Relaxed structures: amorphous SiO2/HfO2 with an oxide layer of 50% Eu and 50% Gd

Each slab has the added oxide between SiO2 below and HfO2 above. Learned potentials melted, quenched and relaxed it. DFT then relaxed only its middle, for up to 12 steps.

A slab (Eu4Gd4Hf24O108Si24), relaxed in r2SCAN:
164
Lattice="10.5 0 0 0 10.5 0 0 0 29" pbc="T T F"
O 4.412 6.795 5.307
O 7.144 5.593 5.409
O 6.762 8.245 5.447
O 9.366 8.758 5.455
O 7.743 0.365 5.641
O 1.712 7.989 5.638
O 1.966 5.513 5.843
Si 6.051 6.814 5.822
O 9.973 4.476 5.89
Si 2.872 6.86 6.028
Si 7.913 9.271 6.036
O 7.751 3.126 6.186
Si 8.308 4.665 6.212
O 5.55 1.588 6.317
Si 0.274 8.526 6.275
Si 7.18 1.645 6.516
Si 0.908 4.649 6.749
O 0.64 10.018 6.766
O 3.124 0.401 6.868
O 1.903 3.441 7.272
Si 4.538 0.977 7.435
O 5.881 6.712 7.434
O 10.245 7.582 7.475
O 8.402 5.485 7.609
O 3.268 7.054 7.606
Si 1.796 0.036 7.738
O 7.734 9.245 7.685
O 4.245 4.676 7.81
O 7.498 1.3 8.094
O 0.429 5.288 8.182
Si 4.544 6.226 8.192
Si 3.195 3.532 8.284
Si 9.655 6.299 8.26
O 5.365 10.351 8.285
O 4.045 2.17 8.393
O 1.057 1.199 8.632
Si 6.973 10.341 8.643
O 2.264 9.379 8.783
O 2.614 4.022 9.716
O 4.632 6.52 9.766
O 9.357 6.362 9.872
Si 0.672 1.207 10.199
O 7.332 10.079 10.182
O 9.796 0.369 10.283
O 6.989 5.648 10.356
Si 2.7 9.612 10.364
O 0.611 2.702 10.793
O 4.2 9.93 10.773
O 1.784 0.339 10.968
Si 1.663 3.951 11.027
Si 8.434 5.42 11.002
Si 5.631 6.246 11
Si 8.564 10.392 11.219
O 2.265 8.318 11.267
O 8.499 3.836 11.441
O 0.798 5.238 11.504
Eu 0.249 7.542 11.55
O 5.92 7.559 11.893
O 5.022 5.123 11.998
O 8.176 1.192 12.101
O 8.963 9.073 12.075
O 2.677 3.614 12.24
O 8.831 6.248 12.325
Si 8.186 2.714 12.634
Eu 4.304 8.903 12.665
O 6.783 2.919 13.412
Si 4.866 5.428 13.584
O 3.636 6.575 13.612
O 0.962 7.128 13.671
Gd 7.483 7.719 13.722
O 9.367 2.92 13.762
Si 2.861 3.289 13.8
Gd 10.323 5.073 13.8
O 2.828 1.725 14.016
O 5.807 9.227 14.234
O 4.364 3.982 14.292
O 6.166 5.962 14.304
Si 2.386 7.271 14.424
O 2.78 8.84 14.605
O 1.789 4.144 14.661
O 8.999 6.599 14.919
Hf 6.156 2.742 15.267
O 0.181 0.763 15.576
O 5.014 1.103 15.577
O 7.992 9.092 15.623
O 7.586 1.296 15.722
Eu 2.647 0.586 15.797
Hf 9.437 2.272 15.773
O 10.08 4.362 15.895
O 2.299 6.585 15.904
Hf 6.28 10.062 15.948
O 7.586 3.799 16.118
Eu 10.06 8.895 16.153
Hf 8.44 5.594 16.549
O 2.872 2.58 17.042
Gd 1.538 4.448 16.959
O 6.884 6.66 17.141
O 1.677 9.331 17.227
O 4.511 9.275 17.229
O 9.95 6.851 17.373
Hf 3.011 7.794 17.391
O 10.336 2.711 17.624
O 5.632 2.594 17.804
O 6.594 0.001 18.139
O 9.864 9.917 18.143
O 4.48 6.613 18.221
O 1.868 6.397 18.489
Si 6.513 1.562 18.675
O 8.387 5.093 18.747
Hf 3.769 2.495 18.768
O 2.965 0.666 19.025
Hf 6.605 6.424 19.018
Hf 1.173 9.947 19.117
O 2.83 4.111 19.218
O 7.961 1.881 19.254
Hf 9.954 6.491 19.3
Hf 4.574 9.752 19.252
Hf 9.691 2.932 19.418
O 2.958 8.594 19.378
O 8.22 7.582 19.493
Gd 8.332 9.697 19.594
Hf 3.451 5.902 19.709
O 0.281 1.227 19.95
O 5.411 1.221 19.891
O 0.194 4.649 19.926
O 5.753 8.276 19.946
O 5.42 4.984 19.96
O 0.307 8.297 19.986
O 4.23 2.965 21.589
O 9.484 2.963 21.564
O 4.229 6.464 21.587
O 9.483 6.462 21.564
O 4.229 9.963 21.588
O 9.483 9.963 21.564
O 1.512 2.957 21.774
O 6.757 2.966 21.772
O 1.511 6.459 21.771
O 6.756 6.463 21.773
O 1.512 9.959 21.774
O 6.755 9.964 21.775
Hf 0.398 4.708 22.05
Hf 0.397 8.209 22.05
Hf 0.398 1.208 22.052
Hf 5.642 1.215 22.07
Hf 5.642 4.714 22.07
Hf 5.642 8.213 22.07
Hf 2.978 2.957 23.172
Hf 8.234 2.963 23.152
Hf 2.977 6.458 23.169
Hf 8.234 6.462 23.152
Hf 2.978 9.958 23.171
Hf 8.233 9.962 23.152
O 4.273 1.212 23.544
O 9.525 1.213 23.52
O 4.273 4.712 23.546
O 9.528 4.71 23.52
O 4.273 8.209 23.545
O 9.527 8.213 23.519
O 1.829 1.208 23.592
O 7.086 1.216 23.587
O 1.83 4.708 23.587
O 7.088 4.715 23.588
O 1.829 8.207 23.588
O 7.088 8.213 23.586

A slab (Eu4Gd4Hf24O108Si24), relaxed in r2SCAN:
164
Lattice="10.5 0 0 0 10.5 0 0 0 29" pbc="T T F"
O 4.008 6.889 5.194
O 0.987 2.714 5.332
O 1.86 5.415 5.321
O 1.375 8.033 5.378
O 0.278 0.039 5.525
O 5.607 4.732 5.565
O 6.736 7.254 5.579
O 9.162 8.438 5.732
Si 2.464 6.873 5.791
O 5.872 1.86 5.915
Si 5.41 6.345 5.888
Si 0.933 4.253 5.954
Si 0.179 8.973 6.031
O 9.908 4.815 6.059
Si 1.073 1.298 6.184
O 6.916 9.828 6.178
O 2.594 0.757 6.405
Si 6.163 3.413 6.382
O 7.766 3.491 6.4
Si 7.649 8.38 6.37
Si 6.219 0.589 6.912
Si 8.824 4.387 7.2
O 2.664 7.051 7.411
O 1.383 4.031 7.483
O 5.21 6.527 7.487
O 4.829 0.07 7.608
O 0.377 8.959 7.63
O 0.527 1.597 7.714
Si 3.307 0.58 7.86
O 5.564 3.476 7.882
O 8.032 5.595 7.88
O 7.292 1.156 8.024
O 7.77 8.082 7.98
Si 3.836 6.4 8.338
O 9.531 3.603 8.44
O 3.392 2.081 8.483
Si 0.557 3.048 8.462
O 3.46 4.846 8.461
Si 4.21 3.451 8.746
O 2.446 10.055 8.822
Si 8.038 6.831 8.958
Si 1.075 9.274 9.03
Si 7.561 0.931 9.612
O 9.46 6.883 9.713
O 3.918 7.08 9.751
O 0.982 3.073 10.008
O 1.309 7.962 9.953
O 0.26 10.262 9.999
O 6.905 6.833 10.135
O 8.079 9.952 10.166
O 8.886 1.645 10.307
O 4.581 3.46 10.324
O 6.204 1.385 10.373
Si 0.222 6.985 10.742
Si 9.447 0.165 10.845
O 0.961 5.545 10.809
Si 5.73 2.733 11.179
Si 0.562 4.041 11.27
Si 3.784 7.526 11.263
O 6.924 3.797 11.382
O 3.758 9.113 11.384
O 9.468 4.221 11.576
Si 6.653 7.062 11.732
O 5.049 6.729 12.037
O 10.377 7.723 12.126
Si 8.079 4.428 12.311
O 2.604 7.034 12.299
O 6.841 8.512 12.408
O 9.884 10.423 12.357
O 7.644 6.002 12.52
Gd 1.62 9.436 12.508
O 2.785 0.84 12.624
O 5.292 2.165 12.599
O 1.26 3.43 12.566
Gd 4.898 10.407 12.854
Gd 8.747 8.523 13.658
O 8.054 3.687 13.774
Hf 1.577 1.922 13.851
Hf 3.636 6.727 13.985
O 3.949 8.637 14.136
O 4.544 5.007 14.501
O 1.393 10.428 14.52
O 10.149 2.083 14.681
Eu 5.752 2.805 14.691
O 5.309 0.64 14.921
Si 8.915 3.046 15.086
O 8.506 10.107 15.108
O 2.625 2.881 15.175
O 9.11 7.301 15.338
O 2.514 6.357 15.563
O 7.647 2.333 15.845
O 9.446 4.191 16.076
Hf 3.387 4.465 16.058
Eu 3.584 9.703 16.179
Eu 10.385 10.455 16.234
Gd 6.977 0.158 16.635
O 5.008 3.519 16.68
O 5.773 8.827 16.735
O 1.46 8.87 16.827
Eu 8.787 6.334 17.151
O 6.454 5.723 17.374
O 3.749 0.902 17.516
Hf 1.721 7.063 17.642
O 0.416 1.785 17.69
O 0.622 5.31 17.699
O 3.385 5.418 17.84
O 3.664 8.109 17.886
O 8.787 10.175 17.889
Hf 10.151 3.644 18.043
Hf 5.762 7.391 18.129
Hf 6.402 3.712 18.167
O 6.26 1.732 18.353
O 8.316 4.103 18.495
O 10.293 7.653 18.485
O 7.58 7.806 18.781
Hf 4.415 1.396 19.217
Hf 9.145 8.954 19.336
O 2.755 2.933 19.431
Hf 1.19 1.464 19.514
O 2.601 0.05 19.714
O 5.142 3.732 19.743
Hf 3.268 4.893 19.709
O 2.209 6.887 19.686
Hf 3.368 8.72 19.76
O 0.195 3.213 19.941
O 4.933 6.926 19.939
O 5.08 10.087 19.923
O 0.004 10.378 20.014
O 3.983 1.585 21.613
O 9.234 1.589 21.601
O 3.983 5.085 21.613
O 9.237 5.09 21.598
O 3.979 8.592 21.613
O 9.233 8.599 21.599
O 1.265 1.59 21.804
O 6.511 1.587 21.807
O 1.266 5.087 21.8
O 6.511 5.09 21.799
O 1.262 8.591 21.806
O 6.509 8.59 21.8
Hf 0.151 3.337 22.084
Hf 5.398 3.337 22.093
Hf 0.152 6.839 22.082
Hf 5.397 6.839 22.093
Hf 0.149 10.341 22.086
Hf 5.395 10.338 22.096
Hf 2.735 1.586 23.199
Hf 7.989 1.587 23.189
Hf 2.734 5.084 23.197
Hf 7.987 5.09 23.183
Hf 2.733 8.588 23.199
Hf 7.986 8.59 23.185
O 1.587 3.339 23.62
O 4.031 3.334 23.569
O 6.842 3.342 23.614
O 9.282 3.34 23.554
O 1.589 6.836 23.614
O 4.032 6.837 23.569
O 6.843 6.84 23.613
O 9.284 6.842 23.551
O 1.587 10.339 23.62
O 4.031 10.337 23.574
O 6.841 10.336 23.618
O 9.282 10.341 23.562

A slab (Eu4Gd4Hf24O108Si24), relaxed in r2SCAN:
164
Lattice="10.5 0 0 0 10.5 0 0 0 29" pbc="T T F"
O 7.545 0.778 5.137
O 10.329 0.141 5.253
O 1.851 8.677 5.365
O 4.796 1.503 5.481
O 2.276 0.732 5.631
O 6.737 3.185 5.649
O 2.401 5.958 5.582
Si 8.825 0.057 5.865
Si 6.364 1.635 5.894
O 4.416 7.71 5.866
O 8.548 8.969 5.86
Si 2.773 7.508 6.018
Si 1.202 10.078 5.958
O 2.776 3.269 6.141
O 6.147 5.694 6.061
Si 3.366 1.736 6.248
O 0.393 4.509 6.597
Si 2.027 4.667 6.55
Si 6.69 4.343 6.761
O 9.346 6.672 6.801
Si 5.548 6.995 6.822
Si 8.456 7.984 7.126
O 8.212 4.478 7.304
O 6.854 7.806 7.334
O 8.913 0.657 7.397
Si 9.656 5.201 7.412
O 6.475 1.238 7.476
O 0.888 9.844 7.549
O 2.497 7.604 7.618
O 3.584 1.217 7.763
O 5.593 3.934 7.903
O 2.55 5.073 8.039
O 4.798 6.534 8.182
O 9.142 8.653 8.43
Si 7.773 1.135 8.459
Si 3.217 6.475 8.528
Si 0.05 9.358 8.851
O 10.115 5.268 8.96
Si 3.851 1.155 9.332
O 8.196 2.379 9.428
O 7.352 10.414 9.433
Si 5.314 3.62 9.507
O 5.201 2.008 9.694
O 0.902 8.315 9.773
O 10.279 0.1 9.881
O 4.099 10.163 9.875
O 2.565 1.922 9.986
O 2.973 6.574 10.087
O 3.917 4.1 10.212
O 6.574 4.172 10.376
Si 10.393 5.067 10.498
O 1.251 4.249 10.628
Si 7.859 3.23 10.816
Si 2.581 3.332 10.792
O 7.703 8.174 10.95
Si 7.392 9.721 10.873
O 9.047 4.38 11.113
O 10.351 6.503 11.3
Si 0.764 7.897 11.337
O 4.595 8.056 11.418
Si 4.494 9.672 11.395
Si 10.105 0.102 11.503
Si 3.47 6.901 11.605
O 8.51 0.005 11.821
O 6.054 10.121 11.751
O 0.225 1.442 12.127
O 0.12 9.172 12.104
O 7.703 2.492 12.195
O 2.068 7.535 12.206
Gd 7.983 6.498 12.327
O 2.474 2.922 12.361
O 3.486 10.285 12.435
O 3.953 5.724 12.524
Si 1.177 2.285 13.169
O 7.154 4.929 13.778
O 0.326 3.519 13.856
O 9.401 6.653 13.967
Gd 7.526 9.923 14.021
O 7.086 7.707 14.094
Eu 8.569 3 14.225
O 1.688 1.336 14.35
Eu 3.948 0.686 14.376
Gd 4.43 4.842 14.459
O 4.073 2.801 14.688
O 8.732 0.965 14.8
Gd 0.453 5.649 15.068
O 5.83 10.426 15.157
Hf 7.594 6.202 15.3
O 2.495 5.049 15.726
O 9.106 4.808 15.861
O 5.842 5.482 15.967
Eu 2.18 2.684 16.105
O 3.38 0.864 16.633
O 0.529 6.363 17.346
O 7.681 6.486 17.449
Eu 5.832 10.401 17.424
O 0.582 1.202 17.497
O 7.747 1.246 17.531
O 7.812 9.155 17.465
O 3.884 3.764 17.581
O 0.678 3.854 17.579
O 0.553 9.17 17.598
O 3.875 9.086 17.66
O 7.535 3.979 17.836
O 4.079 6.327 17.782
Hf 9.336 0.048 17.916
Hf 9.312 5.153 17.95
Hf 2.343 5.304 17.914
Hf 2.222 10.339 17.939
Hf 5.851 5.263 17.967
O 5.647 1.518 18.992
Hf 7.509 2.479 19.115
Hf 0.522 7.825 19.113
Hf 7.611 7.918 19.065
O 2.412 1.457 19.198
Hf 0.569 2.552 19.165
Hf 4.053 2.663 19.234
Hf 4.113 7.834 19.167
O 5.952 6.718 19.334
O 9.332 6.694 19.317
O 2.222 6.754 19.323
O 9.355 1.427 19.412
O 5.875 9.176 19.531
O 9.429 3.941 19.578
O 2.282 4.024 19.617
O 5.701 3.985 19.628
O 2.255 9.232 19.65
O 9.313 9.258 19.576
O 0.559 2.818 21.261
O 4.061 2.818 21.259
O 7.563 2.82 21.257
O 0.553 8.069 21.254
O 4.062 8.068 21.254
O 7.572 8.07 21.254
O 0.56 0.097 21.448
O 4.061 0.093 21.45
O 7.563 0.096 21.445
O 0.558 5.344 21.45
O 7.56 5.346 21.446
O 4.059 5.343 21.451
Hf 2.307 4.229 21.744
Hf 5.811 4.23 21.741
Hf 9.308 4.227 21.741
Hf 2.308 9.482 21.737
Hf 5.813 9.481 21.735
Hf 9.311 9.477 21.739
Hf 0.56 1.562 22.843
Hf 4.061 1.565 22.84
Hf 7.563 1.563 22.839
Hf 0.557 6.816 22.838
Hf 4.06 6.815 22.837
Hf 7.562 6.815 22.837
O 2.31 2.858 23.216
O 5.812 2.857 23.212
O 9.306 2.855 23.215
O 2.306 8.109 23.205
O 5.813 8.108 23.205
O 9.311 8.107 23.216
O 2.31 0.416 23.264
O 5.812 0.416 23.263
O 9.31 0.412 23.266
O 2.309 5.669 23.266
O 5.811 5.668 23.264
O 9.307 5.664 23.266

A slab (Eu4Gd4Hf24O108Si24), relaxed in r2SCAN:
164
Lattice="10.5 0 0 0 10.5 0 0 0 29" pbc="T T F"
O 3.939 5.173 5.121
O 6.318 6.711 5.098
O 8.316 8.392 5.277
O 9.181 1.003 5.418
O 1.421 1.264 5.352
O 1.202 4.577 5.416
O 3.978 0.631 5.553
O 8.992 4.563 5.615
O 10.44 6.802 5.624
O 5.67 9.144 5.585
O 0.269 9.429 5.553
O 6.534 1.057 5.777
Si 5.37 5.598 5.79
Si 0.126 0.5 5.936
O 6.305 4.277 5.946
Si 6.825 8.054 5.859
Si 2.709 4.539 6.009
Si 9.786 8.22 5.983
Si 10.389 5.257 6.097
Si 5.329 0.082 6.227
Si 2.78 1.459 6.221
O 3.137 3.019 6.306
Si 7.97 1.132 6.5
Si 7.769 4.099 6.605
O 8.038 2.604 7.135
O 4.993 6.322 7.19
O 2.613 5.385 7.393
O 0.086 0.824 7.548
O 7.034 8.044 7.488
O 9.595 8.329 7.598
O 8.042 10.459 7.611
O 2.591 0.856 7.722
O 10.423 5.112 7.732
O 5.168 0.045 7.85
O 7.86 4.992 7.954
Si 3.793 6.082 8.233
Si 8.206 8.943 8.177
Si 1.27 0.757 8.649
O 3.063 7.434 8.721
Si 9.235 4.966 8.824
O 1.328 9.909 9.539
Si 5.29 10.434 9.484
O 1.107 2.031 9.59
O 4.138 5.132 9.573
Gd 1.112 7.489 9.618
O 9.365 3.66 9.72
O 9.338 6.307 9.745
O 8.487 9.02 9.745
O 5.962 9.027 10.048
O 6.219 1.124 10.103
O 3.822 0.012 10.16
O 1.864 5.74 10.711
Si 2.431 10.064 10.823
Si 3.221 4.856 10.935
Si 7.351 8.907 10.928
Si 1.521 2.31 11.137
O 2.827 3.256 11.101
Si 9.244 3.448 11.337
Si 9.037 6.493 11.404
O 2.332 8.592 11.377
Si 6.894 1.255 11.626
O 8.184 2.27 11.576
O 7.695 7.442 11.574
O 1.886 0.815 11.712
O 10.376 7.253 11.835
O 0.228 2.98 11.864
O 8.826 4.941 11.888
O 7.431 10.196 11.901
O 3.739 5.226 12.446
O 5.861 1.78 12.697
Gd 1.911 6.88 12.78
Gd 4.757 3.203 13.937
O 3.358 1.376 14.218
O 1.061 5.616 14.341
O 2.566 8.376 14.326
Hf 3.775 10.008 14.617
O 8.875 5.085 14.752
O 5.615 9.5 15
O 6.337 4.259 15.088
Si 10.346 5.285 15.413
O 6.994 6.851 15.352
O 0.49 0.066 15.535
Si 7.456 5.308 15.589
O 3.502 3.584 15.824
Eu 2.858 5.601 15.828
Eu 1.63 1.825 15.969
O 0.31 3.879 16.127
Gd 1.205 8.773 16.21
O 10.371 6.695 16.305
Hf 6.067 8.21 16.366
O 3.189 10.227 16.407
O 4.327 7.141 16.451
O 7.968 5.279 17.178
O 7.718 8.717 17.731
O 7.846 1.429 18.042
O 2.529 1.605 18.034
Eu 9.189 3.323 18.026
O 2.525 5.463 17.956
O 10.472 1.417 18.053
O 10.331 8.711 18.106
O 5.134 1.462 18.188
Eu 3.944 3.411 18.221
Hf 9.222 6.899 18.225
O 2.518 8.577 18.171
O 5.143 8.728 18.209
O 5.167 5.352 18.271
O 10.26 5.248 18.464
Hf 9.052 10.409 18.478
Hf 3.748 10.451 18.476
Hf 3.852 6.973 18.589
O 7.552 3.507 19.536
O 7.616 6.83 19.529
Hf 6.507 1.65 19.625
Hf 1.202 1.708 19.685
Hf 6.448 5.122 19.746
Hf 1.255 5.157 19.735
Hf 6.514 8.661 19.727
O 2.328 3.469 19.772
Hf 1.192 8.649 19.754
O 7.659 10.31 19.938
O 2.346 10.425 19.923
O 2.373 6.898 20.036
O 10.353 3.285 20.134
O 10.287 7.084 20.107
O 10.307 10.385 20.137
O 5.167 3.377 20.176
O 5.129 7.017 20.203
O 5.102 10.344 20.153
O 1.005 1.649 21.803
O 6.255 1.65 21.805
O 1.005 5.159 21.801
O 6.256 5.155 21.805
O 1.007 8.656 21.802
O 6.256 8.656 21.805
O 3.728 1.659 21.998
O 8.977 1.66 21.998
O 3.728 5.159 21.999
O 8.977 5.159 21.997
O 3.728 8.658 21.998
O 8.979 8.658 21.998
Hf 4.842 3.409 22.291
Hf 10.091 3.41 22.288
Hf 4.843 6.91 22.288
Hf 10.094 6.909 22.286
Hf 4.844 10.409 22.288
Hf 10.094 10.409 22.286
Hf 2.257 1.656 23.387
Hf 7.508 1.656 23.389
Hf 2.257 5.158 23.387
Hf 7.508 5.158 23.389
Hf 2.257 8.657 23.387
Hf 7.509 8.657 23.388
O 0.965 3.41 23.757
O 3.405 3.408 23.815
O 6.215 3.408 23.762
O 8.656 3.41 23.814
O 0.964 6.91 23.759
O 3.405 6.908 23.812
O 6.215 6.912 23.761
O 8.657 6.907 23.813
O 0.964 10.409 23.759
O 3.405 10.408 23.811
O 6.215 10.409 23.761
O 8.656 10.408 23.811

A slab (Eu4Gd4Hf24O108Si24), relaxed in r2SCAN:
164
Lattice="10.5 0 0 0 10.5 0 0 0 29" pbc="T T F"
O 1.486 5.811 5
O 1.448 0.438 5.294
O 2.027 2.975 5.256
O 0.643 8.482 5.357
O 9.312 0.175 5.675
O 3.98 1.221 5.671
Si 1.259 4.335 5.714
O 6.756 0.891 5.837
O 10.128 4.132 5.753
Si 1.515 7.2 5.909
O 5.111 9.277 5.918
Si 0.287 9.986 5.916
Si 2.407 1.551 5.99
O 3.102 7.544 6.123
Si 5.26 0.381 6.242
Si 8.188 0.898 6.649
Si 4.492 8.036 6.801
O 7.865 5.227 6.93
O 8.543 2.497 6.976
Si 9.067 4.085 7.008
O 5.612 6.841 6.997
O 1.867 4.511 7.217
O 0.76 6.857 7.315
O 0.387 9.993 7.539
O 2.063 1.444 7.62
O 5.217 0.581 7.843
Si 6.961 6.324 7.795
O 8.077 10.421 7.994
Si 0.943 5.465 8.137
O 7.754 7.709 8.228
O 10.018 4.666 8.259
O 4.125 8.691 8.258
Si 0.948 0.635 8.54
Si 7.771 9.153 8.943
Si 4.861 9.972 8.951
O 10.327 1.685 9.123
O 6.728 5.485 9.168
O 1.667 5.732 9.513
O 6.26 9.361 9.625
O 8.094 3.174 9.816
O 1.494 10.3 9.796
O 4.151 0.172 10.188
O 8.797 9.125 10.17
Si 9.401 2.3 10.336
Si 7.54 4.641 10.307
O 8.817 5.467 10.887
O 8.812 1.046 11.204
O 10.272 3.326 11.253
Gd 2.508 6.307 11.319
O 4.802 6.644 11.44
Si 1.574 9.817 11.354
O 6.471 4.481 11.514
O 2.348 8.427 11.549
Si 9.018 9.965 11.559
Si 3.962 0.845 11.668
O 4.135 2.462 11.678
Si 9.925 4.805 11.908
O 0.07 9.77 11.988
O 2.44 0.483 12.109
Eu 5.75 8.597 12.135
O 0.65 5.758 12.25
Si 5.701 5.62 12.374
O 5.064 0.167 12.622
O 7.95 9.345 12.634
Si 3.963 3.191 13.13
O 4.467 4.778 13.13
O 6.657 6.685 13.139
O 2.341 3.36 13.334
O 9.152 4.511 13.317
O 7.813 1.706 14.305
O 4.677 2.426 14.328
O 5.425 8.736 14.417
Gd 7.981 7.989 14.623
Eu 5.863 0.546 14.812
Si 1.651 3.353 14.807
O 6.62 4.387 14.839
Si 9.595 4.804 14.847
O 10.048 8.999 14.788
O 0.732 4.731 14.954
Si 7.45 3.061 15.148
O 0.791 2.088 15.297
O 9.305 6.322 15.325
Eu 0.978 7.456 15.344
O 3.296 6.611 15.418
Gd 9.665 0.53 15.499
O 8.932 3.578 15.698
O 2.813 3.481 15.909
Eu 4.65 4.777 15.898
O 7.74 9.801 15.92
Hf 4.327 8.226 16.051
O 2.412 9.14 16.096
O 6.639 2.308 16.404
O 5.834 6.983 16.837
O 5.344 9.914 16.861
O 0.342 0.483 17.562
Gd 1.703 2.544 17.678
O 0.681 7.669 17.694
Hf 7.125 9.657 17.852
O 3.026 0.738 18.018
O 5.885 4.403 17.972
O 0.678 4.576 17.988
O 3.308 4.708 18.005
O 8.171 7.878 17.985
Hf 1.848 9.565 18.032
O 8.176 0.902 18.06
O 8.378 4.468 18.117
O 3.305 7.807 18.064
Hf 7.207 2.781 18.272
Hf 7.094 6.093 18.258
Hf 1.851 6.116 18.487
O 5.597 2.319 19.332
O 0.255 2.487 19.446
O 5.622 9.606 19.375
Hf 9.719 0.748 19.456
Hf 4.269 0.815 19.548
Hf 4.46 4.317 19.508
Hf 9.831 4.348 19.521
Hf 9.662 7.871 19.5
O 5.655 6.29 19.624
Hf 4.494 7.938 19.645
O 0.395 9.514 19.588
O 0.384 6.202 19.873
O 8.368 9.589 19.925
O 3.179 2.653 19.952
O 8.329 2.661 20.003
O 8.341 6.189 19.971
O 3.08 9.568 19.987
O 3.137 6.115 20.07
O 4.249 0.866 21.631
O 9.496 0.876 21.62
O 4.253 4.369 21.629
O 9.498 4.373 21.623
O 4.253 7.861 21.634
O 9.5 7.87 21.624
O 1.722 0.861 21.816
O 6.968 0.876 21.823
O 1.722 4.361 21.817
O 6.97 4.378 21.828
O 1.726 7.86 21.822
O 6.971 7.873 21.827
Hf 2.838 2.613 22.109
Hf 8.084 2.626 22.108
Hf 2.84 6.109 22.112
Hf 8.086 6.125 22.112
Hf 2.839 9.612 22.114
Hf 8.083 9.625 22.107
Hf 0.249 0.864 23.203
Hf 5.5 0.871 23.217
Hf 0.25 4.362 23.207
Hf 5.5 4.371 23.219
Hf 0.251 7.862 23.208
Hf 5.502 7.869 23.221
O 1.398 2.61 23.63
O 4.206 2.621 23.586
O 6.649 2.622 23.639
O 9.456 2.621 23.58
O 1.395 6.109 23.631
O 4.203 6.113 23.594
O 6.648 6.125 23.645
O 9.454 6.119 23.585
O 1.394 9.611 23.631
O 4.203 9.618 23.593
O 6.645 9.622 23.636
O 9.453 9.625 23.578

A slab (Eu4Gd4Hf24O108Si24), relaxed in r2SCAN:
164
Lattice="10.5 0 0 0 10.5 0 0 0 29" pbc="T T F"
O 3.78 10.468 5.034
O 1.109 0.936 5.113
O 9.047 0.356 5.324
O 6.567 9.819 5.293
O 8.426 7.992 5.451
Si 2.573 0.771 5.794
Si 8.095 9.594 5.825
Si 10.237 1.318 5.948
O 10.096 2.97 5.958
O 6.473 6.124 5.95
Si 5.128 10.182 5.958
O 3.135 2.263 6.132
O 8.878 5.301 6.197
Si 7.968 6.648 6.307
O 5.051 3.951 6.478
O 5.435 1.147 6.64
O 4.681 8.892 6.843
Si 4.541 2.48 6.928
Si 9.962 4.317 6.92
Si 5.628 5.337 7.101
O 0.673 5.413 7.2
O 2.347 10.496 7.229
O 8.275 9.634 7.438
O 10.433 0.871 7.503
O 2.32 7.533 7.618
O 4.578 6.407 7.708
O 7.896 7.128 7.876
Si 3.906 7.888 7.857
Si 0.96 6.769 8.094
O 10.276 7.886 8.081
Si 1.273 0.52 8.334
O 6.603 4.826 8.299
O 9.624 3.639 8.367
Si 8.754 8.41 8.39
O 4.354 2.448 8.535
O 1.818 1.915 9.003
O 2.638 4.327 9.292
Si 3.099 2.771 9.518
O 3.978 8.119 9.502
O 0.933 6.42 9.624
O 1.324 10.024 9.578
Si 9.626 3.917 9.934
Si 6.868 4.492 9.885
O 8.389 8.572 9.922
O 8.422 4.952 10.24
O 6.873 2.882 10.275
Si 1.78 5.244 10.294
O 7.944 0.406 10.828
O 9.373 2.56 10.781
O 0.476 4.354 10.766
O 5.907 5.284 10.884
Si 3.489 7.591 10.993
O 3.5 2.625 11.065
Si 7.867 1.97 11.225
O 2.77 6.111 11.178
Si 8.656 9.481 11.224
Si 1.308 9.821 11.199
O 10.254 9.54 11.414
O 2.398 8.667 11.519
O 4.719 7.258 12
O 1.648 0.539 12.242
Si 5.278 5.723 12.34
Si 3.358 3.176 12.632
O 8.139 8.964 12.629
O 7.874 2.162 12.809
O 4.247 4.548 12.778
Gd 10.106 3.663 12.906
O 1.83 3.52 12.967
O 4.055 2.033 13.57
O 6.248 5.863 13.609
Si 1.06 0.635 13.774
O 9.56 5.475 13.834
O 10.379 1.759 13.986
Gd 7.951 7.258 14.14
Gd 8.361 0.3 14.231
O 0.267 9.79 14.163
O 6.838 9.429 14.789
O 2.125 1.05 14.966
Si 3.751 1.595 15.134
O 4.487 0.269 15.703
O 9.328 7.44 15.849
Eu -0.001 5.479 15.942
Eu 5.299 5.49 15.937
O 3.882 2.959 16.012
O 6.701 7.16 16.024
O 4.192 7.448 16.14
Eu 0.343 8.922 16.249
Hf 5.546 8.999 16.197
O 9.14 0.302 16.298
Eu 0.169 2.15 16.336
O 9.037 3.632 16.299
O 1.548 7.009 16.563
O 1.492 3.977 16.665
O 6.689 5.089 17.735
Gd 8.083 7.204 17.85
O 6.87 9.261 17.752
Hf 2.977 3.473 17.947
O 3.945 5.372 17.915
Hf 3.001 7.356 17.893
O 1.742 1.658 17.969
O 7.111 1.948 18.045
O 1.795 9.177 18.017
O 9.541 5.447 18.098
O 4.322 9.091 18.088
O 9.581 8.985 18.178
Hf 8.312 0.257 18.348
O 4.245 1.845 18.33
O 9.608 1.969 18.296
Hf 8.235 3.68 18.26
Hf 3.044 0.201 18.653
O 1.51 7.007 19.338
O 1.513 3.797 19.431
Hf 5.482 5.392 19.561
O 6.67 7.162 19.558
Hf 0.489 1.963 19.72
Hf 5.757 1.993 19.653
Hf 0.255 5.468 19.703
Hf 0.401 8.867 19.677
Hf 5.681 8.922 19.659
O 6.826 0.164 19.834
O 6.799 3.757 19.837
O 1.585 0.193 20.042
O 4.262 3.739 20.031
O 4.208 7.198 19.976
O 9.548 0.177 20.07
O 9.51 3.712 20.09
O 4.313 0.104 20.187
O 9.608 7.212 20.154
O 0.18 1.94 21.741
O 5.433 1.94 21.747
O 0.183 5.436 21.739
O 5.432 5.442 21.748
O 0.182 8.937 21.741
O 5.436 8.937 21.746
O 2.908 1.943 21.943
O 8.153 1.941 21.935
O 2.906 5.444 21.942
O 8.155 5.444 21.934
O 2.905 8.944 21.943
O 8.157 8.941 21.935
Hf 4.021 0.193 22.235
Hf 9.271 0.193 22.223
Hf 4.022 3.694 22.232
Hf 9.27 3.692 22.221
Hf 4.019 7.195 22.233
Hf 9.272 7.192 22.222
Hf 1.434 1.942 23.328
Hf 6.687 1.94 23.329
Hf 1.433 5.44 23.328
Hf 6.689 5.442 23.329
Hf 1.432 8.941 23.329
Hf 6.689 8.938 23.329
O 0.141 0.191 23.696
O 5.395 0.191 23.704
O 0.14 3.692 23.695
O 5.394 3.694 23.704
O 7.835 3.692 23.748
O 0.14 7.192 23.696
O 5.394 7.197 23.703
O 2.581 0.193 23.758
O 7.836 0.191 23.751
O 2.582 3.692 23.756
O 2.58 7.192 23.756
O 7.837 7.19 23.752
